Relaxed structures: I41md NbP(001) on Fm-3m CaO(100)

5 cells of NbP(001) on 5 of CaO(100), with [210] along [01-3]; the film is strained by +1.7% and +1.7% in the plane and −1.5% along its normal. The learned potential PET-MAD placed the film on the substrate, for up to three pairs of terminations. DFT then relaxed up to 6 Å on each side of the interface, with the rest of the substrate held and the rest of the film rigid, and the same atoms of each slab alone.

The interface (40 Ca, 25 Nb, 40 O and 25 P atoms), relaxed in r2SCAN+rVV10:
130
Lattice="3.3892 6.7783 0 -6.7783 3.3892 0 0 0 44.8" pbc="T T F"
Ca -1.694 1.692 6.8
O -3.39 3.386 6.831
O -0.001 3.386 6.831
Ca -5.083 5.081 6.8
Ca -1.694 5.081 6.8
Ca 1.696 5.081 6.8
O -3.39 6.775 6.831
O -0.001 6.775 6.831
O 3.389 6.775 6.831
Ca -1.694 8.47 6.8
O -1.695 1.694 9.176
Ca -6.778 3.388 9.166
Ca -3.389 3.388 9.166
Ca 0.001 3.388 9.166
O -5.085 5.084 9.176
O -1.695 5.084 9.176
O 1.694 5.084 9.176
Ca -3.389 6.777 9.166
Ca 0.001 6.777 9.166
O -1.695 8.473 9.176
O 0 0 11.558
Ca -1.695 1.695 11.558
O -3.389 3.389 11.558
O 0 3.389 11.558
Ca -5.084 5.084 11.558
Ca -1.695 5.084 11.558
Ca 1.695 5.084 11.558
O -3.389 6.778 11.558
O 0 6.778 11.558
Ca -1.695 8.473 11.558
Ca 0 0 13.954
O -1.695 1.695 13.954
Ca -3.389 3.389 13.954
Ca 0 3.389 13.954
O -5.084 5.084 13.954
O -1.695 5.084 13.954
O 1.695 5.084 13.954
Ca -3.389 6.778 13.954
Ca 0 6.778 13.954
O -1.695 8.473 13.954
O 0 0 16.351
Ca -1.695 1.695 16.351
O -3.389 3.389 16.351
O 0 3.389 16.351
Ca -5.084 5.084 16.351
Ca -1.695 5.084 16.351
Ca 1.695 5.084 16.351
O -3.389 6.778 16.351
O 0 6.778 16.351
Ca -1.695 8.473 16.351
Ca 0 0 18.747
O -1.695 1.695 18.747
Ca -3.389 3.389 18.747
Ca 0 3.389 18.747
O -5.084 5.084 18.747
O -1.695 5.084 18.747
O 1.695 5.084 18.747
Ca -3.389 6.778 18.747
Ca 0 6.778 18.747
O -1.695 8.473 18.747
Ca -1.695 1.691 21.092
O -3.413 3.422 21.113
O 0.026 3.415 21.109
Ca -1.702 5.078 21.146
Ca 1.702 5.089 21.146
O -0.03 6.75 21.111
O -3.362 10.137 21.11
Ca -5.094 5.087 21.152
O -3.388 6.772 21.224
Ca -1.686 8.465 21.153
O -1.692 1.692 23.264
Ca -3.371 3.403 23.473
Ca 0.014 3.389 23.464
Ca 3.368 6.748 23.474
Ca -0.011 6.78 23.479
O -1.701 4.992 23.623
O -5.192 5.088 23.615
O 1.704 5.162 23.575
O -1.597 8.469 23.588
Ca -3.39 6.78 23.657
Nb -1.421 4.205 26.026
Nb -5.984 4.844 25.954
Nb -0.767 8.769 25.987
Nb 1.421 6.05 26.066
Nb -3.395 6.822 26.628
P -1.685 1.738 26.778
P 0.886 3.753 26.801
P -3.755 4.309 26.829
P -0.899 6.474 26.816
P -3.004 9.324 26.823
Nb -0.657 0.386 28.762
Nb -2.713 3.077 28.765
Nb 0.011 5.118 28.763
Nb -4.746 5.793 28.804
Nb -2.012 7.835 28.804
P -0.342 2.75 29.701
P -5.074 3.424 29.708
P 2.377 4.788 29.726
P -2.358 5.449 29.726
P 0.361 7.489 29.701
Nb -1.685 1.73 31.602
Nb 1.027 3.763 31.602
Nb -3.718 4.441 31.602
Nb -1.007 6.475 31.602
Nb -3.04 9.186 31.602
P 0.689 1.392 32.518
P -4.056 2.07 32.518
P -1.345 4.103 32.518
P 1.367 6.137 32.518
P -3.378 6.814 32.518
Nb -0.325 2.748 34.395
Nb -5.07 3.426 34.395
Nb 2.386 4.782 34.395
Nb -2.358 5.459 34.395
Nb 0.353 7.493 34.395
P -0.663 0.375 35.334
P -2.697 3.087 35.334
P 0.015 5.12 35.334
P -4.73 5.798 35.334
P -2.019 7.831 35.334
Nb 0.695 1.395 37.267
Nb -4.05 2.073 37.267
Nb -1.338 4.106 37.267
Nb 1.373 6.14 37.267
Nb -3.372 6.818 37.267
P -1.68 1.733 38.112
P 1.032 3.766 38.112
P -3.713 4.444 38.112
P -1.002 6.478 38.112
P -3.035 9.189 38.112

The strained slab of I41md NbP(001) alone (25 Nb and 25 P atoms), relaxed in r2SCAN+rVV10:
50
Lattice="3.3892 6.7783 0 -6.7783 3.3892 0 0 0 25.6" pbc="T T F"
Nb 0.691 1.386 6.728
Nb -4.054 2.064 6.728
Nb -1.343 4.097 6.728
Nb 1.369 6.131 6.728
Nb -3.376 6.808 6.728
P -1.682 1.725 7.478
P 1.03 3.758 7.478
P -3.715 4.436 7.478
P -1.004 6.469 7.478
P -3.038 9.181 7.478
Nb -0.665 0.369 9.404
Nb -2.698 3.08 9.404
Nb 0.013 5.114 9.404
Nb -4.732 5.792 9.404
Nb -2.02 7.825 9.404
P -0.326 2.741 10.33
P -5.071 3.419 10.33
P 2.386 4.775 10.33
P -2.359 5.453 10.33
P 0.352 7.486 10.33
Nb -1.681 1.725 12.219
Nb 1.03 3.758 12.219
Nb -3.715 4.436 12.219
Nb -1.004 6.469 12.219
Nb -3.037 9.181 12.219
P 0.692 1.387 13.134
P -4.053 2.064 13.134
P -1.341 4.098 13.134
P 1.37 6.131 13.134
P -3.375 6.809 13.134
Nb -0.322 2.743 15.011
Nb -5.066 3.421 15.011
Nb -2.355 5.454 15.011
Nb 0.356 7.488 15.011
Nb -4.388 8.166 15.011
P -0.66 0.37 15.95
P -2.694 3.081 15.95
P 0.018 5.115 15.95
P -4.727 5.793 15.95
P -2.016 7.826 15.95
Nb -4.046 2.068 17.883
Nb -1.335 4.101 17.883
Nb -6.08 4.779 17.883
Nb 1.377 6.135 17.883
Nb -3.368 6.812 17.883
P -1.676 1.728 18.728
P 1.035 3.761 18.728
P -3.71 4.439 18.728
P -0.999 6.472 18.728
P -3.032 9.184 18.728
